Relaxed structures from a DFT study of an O vacancy holding one H in amorphous InGaZnO4 of low density (5.24 g/cm³)

They can include metastable forms and reference structures, such as a clean host or a free molecule. Learned potentials proposed many of the starting structures, and made any amorphous part.

A periodic cell (Ga24HIn24O95Zn24, charge +1), relaxed in r2SCAN:
168
Lattice="13.1922 0 0 0 13.1922 0 0 0 13.1922" pbc="T T T"
O 3.623 1.829 0.074
O 11.456 2.694 0.298
Ga 8.161 0.698 0.447
O 9.952 6.778 0.351
O 12.246 11.722 0.42
In 11.543 0.504 0.54
O 2.639 12.624 0.556
Zn 12.907 3.948 0.757
O 7.15 5.654 0.799
O 0.452 0.828 1.014
Ga 9.864 3.335 1.054
O 12.87 5.913 1.213
O 8.427 2.281 1.358
O 5.397 12.27 1.415
O 1.398 9.778 1.472
In 0.924 11.845 1.491
O 3.28 4.614 1.81
Zn 4.36 6.293 1.782
O 8.31 12.783 1.911
In 4.039 0.519 2.008
O 2.644 7.299 2.103
Zn 5.801 8.72 2.107
In 10.876 6.476 2.184
Zn 1.021 2.106 2.352
O 10.274 4.46 2.441
In 1.454 5.642 2.488
Zn 6.885 11.665 2.496
O 10.98 0.482 2.588
Ga 7.408 5.943 2.576
O 4.175 9.683 2.697
O 0.392 3.844 2.794
Ga 2.483 8.99 2.771
O 5.478 1.891 2.917
Zn 7.333 2.436 2.921
O 2.773 1.849 3.003
O 5.778 6.799 3.004
O 7.067 9.835 3.043
Zn 4.097 3.317 3.061
O 8.893 6.932 3.133
Ga 9.337 0.059 3.416
O 7.152 4.319 3.444
O 0.082 11.87 3.381
O 3.057 12.384 3.53
O 11.956 7.545 3.635
Ga 12.293 0.14 3.858
Zn 8.299 8.658 3.972
O 0.369 1.44 4.191
In 4.474 11.071 4.167
O 6.046 12.536 4.236
O 8.657 1.563 4.264
Zn 10.035 4.506 4.339
O 1.321 6.182 4.512
O 1.88 9.333 4.504
O 9.127 11.789 4.536
Zn 11.478 9.068 4.58
O 4.249 4.31 4.67
Zn 5.028 6.036 4.715
In 2.256 0.621 4.831
Zn 5.513 1.175 4.835
O 11.837 4.955 4.938
Zn 0.756 10.876 4.927
In 0.065 3.418 4.95
Ga 12.75 6.506 4.96
O 11.283 0.112 5.339
Ga 7.103 4.137 5.272
O 4.263 7.673 5.348
O 9.734 9.225 5.261
O 7.345 8.125 5.619
In 7.313 11.457 5.559
O 8.834 4.658 5.712
In 2.266 7.654 5.72
O 3.839 1.542 5.751
O 12.264 10.289 5.785
O 5.462 10.383 5.843
Zn 10.63 11.509 5.819
O 6.657 2.476 5.859
Ga 8.226 1.522 6.097
Ga 3.575 3.363 6.105
Ga 5.653 8.563 6.106
O 1.45 12.3 6.083
O 1.746 3.58 6.161
O 6.336 5.568 6.166
Zn 8.163 6.439 6.2
O 0.077 7.453 6.505
O 12.438 2.747 6.799
O 7.62 13.132 6.782
Ga 9.305 8.991 7.036
In 11.373 1.095 7.165
O 9.455 2.161 7.359
O 8.034 10.391 7.36
Zn 12.463 9.135 7.477
O 4.372 3.916 7.632
O 9.223 7.232 7.586
O 10.449 12.435 7.702
Zn 0.717 3.363 7.848
O 2.561 7.143 7.795
Ga 1.21 12.18 7.871
Zn 6.008 4.876 7.966
O 5.594 8.455 7.975
Ga 0.831 6.666 8.131
O 10.675 9.646 8.16
Zn 8.526 12.353 8.247
O 13.066 0.193 8.518
O 0.341 10.622 8.505
Ga 6.839 9.66 8.605
Ga 9.188 3.395 8.735
O 7.767 4.599 8.738
O 0.24 5.118 8.842
O 2.732 12.523 8.805
O 13.029 7.86 9.138
In 11.65 11.558 9.14
O 1.859 2.775 9.269
In 4.144 7.639 9.267
O 10.323 4.764 9.482
In 8.821 6.37 9.452
O 6.04 11.03 9.469
In 3.773 3.822 9.584
O 5.014 5.727 9.553
O 8.05 8.717 9.633
O 3.042 9.396 9.648
Zn 2.72 1.023 9.737
In 4.011 11.231 9.746
Zn 11.894 6.154 9.861
O 4.405 1.88 10.011
Zn 10 9.223 9.999
O 8.521 12.5 10.128
O 9.53 2.272 10.231
In 0.989 9.25 10.165
Ga 12.984 0.928 10.278
O 12.474 2.655 10.441
O 10.45 7.326 10.583
O 11.459 13.123 10.645
O 11.57 10.218 10.702
Ga 9.68 0.532 10.831
In 0.842 4.012 10.813
Zn 6.773 12.189 11.003
O 2.709 4.827 11.08
O 1.358 0.661 11.213
O 5.411 7.984 11.178
In 10.861 3.644 11.28
O 4.629 12.481 11.321
O 7.76 6.416 11.368
O 12.444 5.249 11.599
In 5.74 5.719 11.568
In 7.326 8.741 11.608
In 5.214 1.617 11.846
O 1.367 7.792 11.87
O 0.922 10.477 11.881
O 5.227 3.759 11.998
O 9.192 9.345 12.12
O 6.927 0.6 12.305
Ga 10.439 8.059 12.343
Ga 12.288 10.397 12.376
O 6.589 10.668 12.368
O 9.394 4.16 12.641
O 9.736 0.503 12.685
Zn 13.11 6.84 12.686
O 3.6 9.553 12.746
Ga 1.851 1.176 12.917
O 1.287 3.192 12.921
Ga 8.562 5.74 12.913
In 3.333 4.091 12.965
O 4.318 6.329 13.021
Ga 4.843 8.168 13.022
O 12.037 8.629 12.992
Ga 1.805 9.196 12.954
H 7.211 10.831 13.091
In 4.357 11.434 13.091

A periodic cell (Ga24HIn24O95Zn24, charge +1), relaxed in HSE06:
168
Lattice="13.1922 0 0 0 13.1922 0 0 0 13.1922" pbc="T T T"
O 3.626 1.82 0.08
O 11.459 2.693 0.319
O 10.068 6.625 0.277
Ga 8.173 0.704 0.446
O 12.245 11.733 0.38
In 11.539 0.508 0.558
O 2.627 12.623 0.566
Zn 12.916 3.941 0.776
O 7.165 5.672 0.767
O 0.446 0.833 1.012
Ga 9.866 3.337 1.054
O 12.891 5.905 1.219
O 8.441 2.273 1.368
O 1.383 9.792 1.449
O 5.356 12.226 1.445
In 0.896 11.849 1.458
O 3.273 4.614 1.804
Zn 4.339 6.304 1.762
O 8.331 12.787 1.908
In 4.04 0.505 2.022
O 2.62 7.298 2.098
Zn 5.782 8.729 2.073
In 10.86 6.458 2.169
Zn 1.032 2.092 2.37
O 10.287 4.448 2.448
In 1.455 5.639 2.489
Ga 7.395 5.943 2.544
Zn 6.911 11.663 2.47
O 10.998 0.455 2.602
O 4.148 9.659 2.718
O 0.412 3.836 2.813
Ga 2.456 8.988 2.757
O 5.477 1.884 2.918
Zn 7.333 2.434 2.918
O 2.783 1.828 3.007
O 5.768 6.786 2.986
O 7.026 9.84 3.048
Zn 4.09 3.313 3.063
O 8.88 6.944 3.058
Ga 9.348 0.048 3.422
O 7.161 4.325 3.429
O 0.127 11.894 3.366
O 11.934 7.502 3.63
O 3.119 12.387 3.576
Ga 12.317 0.138 3.868
Zn 8.276 8.644 3.936
In 4.549 11.063 4.122
O 0.395 1.431 4.214
O 6.084 12.543 4.236
O 8.679 1.556 4.265
Zn 10.088 4.487 4.356
O 1.331 6.194 4.505
Zn 11.471 9.061 4.534
O 1.842 9.29 4.489
O 9.139 11.789 4.557
O 4.238 4.321 4.668
Zn 5.046 6.044 4.717
In 2.276 0.594 4.842
Zn 5.51 1.179 4.838
Zn 0.78 10.875 4.913
In 0.099 3.405 4.965
O 11.877 4.932 4.971
Ga 12.764 6.496 4.952
O 9.73 9.172 5.215
O 11.315 0.105 5.349
Ga 7.129 4.143 5.252
O 4.286 7.663 5.413
O 7.361 8.12 5.625
In 7.322 11.486 5.575
O 3.829 1.556 5.748
O 8.848 4.68 5.69
In 2.283 7.646 5.71
O 12.269 10.283 5.729
O 6.684 2.484 5.837
O 5.489 10.392 5.827
Zn 10.655 11.512 5.832
Ga 8.245 1.53 6.09
Ga 3.573 3.375 6.1
Ga 5.681 8.584 6.124
O 1.45 12.291 6.097
O 1.753 3.627 6.178
O 6.346 5.544 6.169
Zn 8.153 6.429 6.234
O 0.076 7.447 6.5
O 12.466 2.718 6.798
O 7.636 13.151 6.787
Ga 9.273 8.979 6.974
In 11.392 1.087 7.163
O 9.482 2.163 7.349
Zn 12.483 9.154 7.429
O 8.047 10.396 7.35
O 4.372 3.894 7.639
O 9.13 7.266 7.661
O 10.473 12.439 7.72
O 2.546 7.177 7.798
Zn 0.719 3.385 7.858
Ga 1.204 12.181 7.883
Zn 6.015 4.837 7.967
O 5.648 8.484 7.997
Ga 0.821 6.675 8.12
O 10.688 9.629 8.059
Zn 8.544 12.381 8.254
O 13.073 0.193 8.529
O 0.322 10.625 8.533
Ga 6.871 9.711 8.636
Ga 9.209 3.376 8.739
O 7.785 4.564 8.728
O 0.252 5.133 8.847
O 2.728 12.522 8.808
O 13.029 7.867 9.144
In 4.184 7.64 9.233
In 11.654 11.571 9.166
O 1.853 2.772 9.281
O 6.034 11.107 9.406
O 10.331 4.766 9.491
In 8.815 6.314 9.48
In 3.749 3.821 9.57
O 5.008 5.723 9.553
O 3.085 9.396 9.625
O 8.074 8.862 9.735
In 4.024 11.245 9.722
Zn 2.742 1.02 9.76
Zn 10.043 9.139 9.838
Zn 11.894 6.17 9.882
O 4.41 1.911 10.049
In 1.064 9.201 10.136
O 8.501 12.566 10.127
O 9.563 2.275 10.228
Ga 13 0.944 10.282
O 12.486 2.665 10.469
O 10.402 7.35 10.605
O 11.475 13.147 10.64
O 11.301 10.316 10.749
Ga 9.7 0.54 10.838
In 0.845 4.017 10.824
Zn 6.754 12.22 10.991
O 2.716 4.796 11.086
O 1.364 0.67 11.222
O 5.41 7.983 11.169
In 10.871 3.649 11.288
O 7.746 6.368 11.341
O 4.605 12.475 11.309
O 12.447 5.251 11.587
In 5.721 5.723 11.573
In 7.297 8.742 11.658
O 0.833 10.449 11.802
In 5.229 1.666 11.873
O 1.353 7.8 11.874
O 5.24 3.777 12.063
O 6.901 0.612 12.343
Ga 12.215 10.399 12.333
O 6.564 10.697 12.341
Ga 10.355 8.073 12.382
O 9.368 4.103 12.622
O 8.991 9.198 12.586
O 9.746 0.51 12.689
Zn 13.074 6.856 12.695
O 3.553 9.59 12.706
Ga 1.854 1.179 12.925
O 1.295 3.192 12.929
Ga 8.576 5.711 12.885
O 11.989 8.639 12.942
Ga 1.761 9.23 12.926
In 3.329 4.083 12.973
O 4.296 6.34 12.999
Ga 4.784 8.186 12.992
H 7.219 10.817 13.04
In 4.351 11.448 13.076
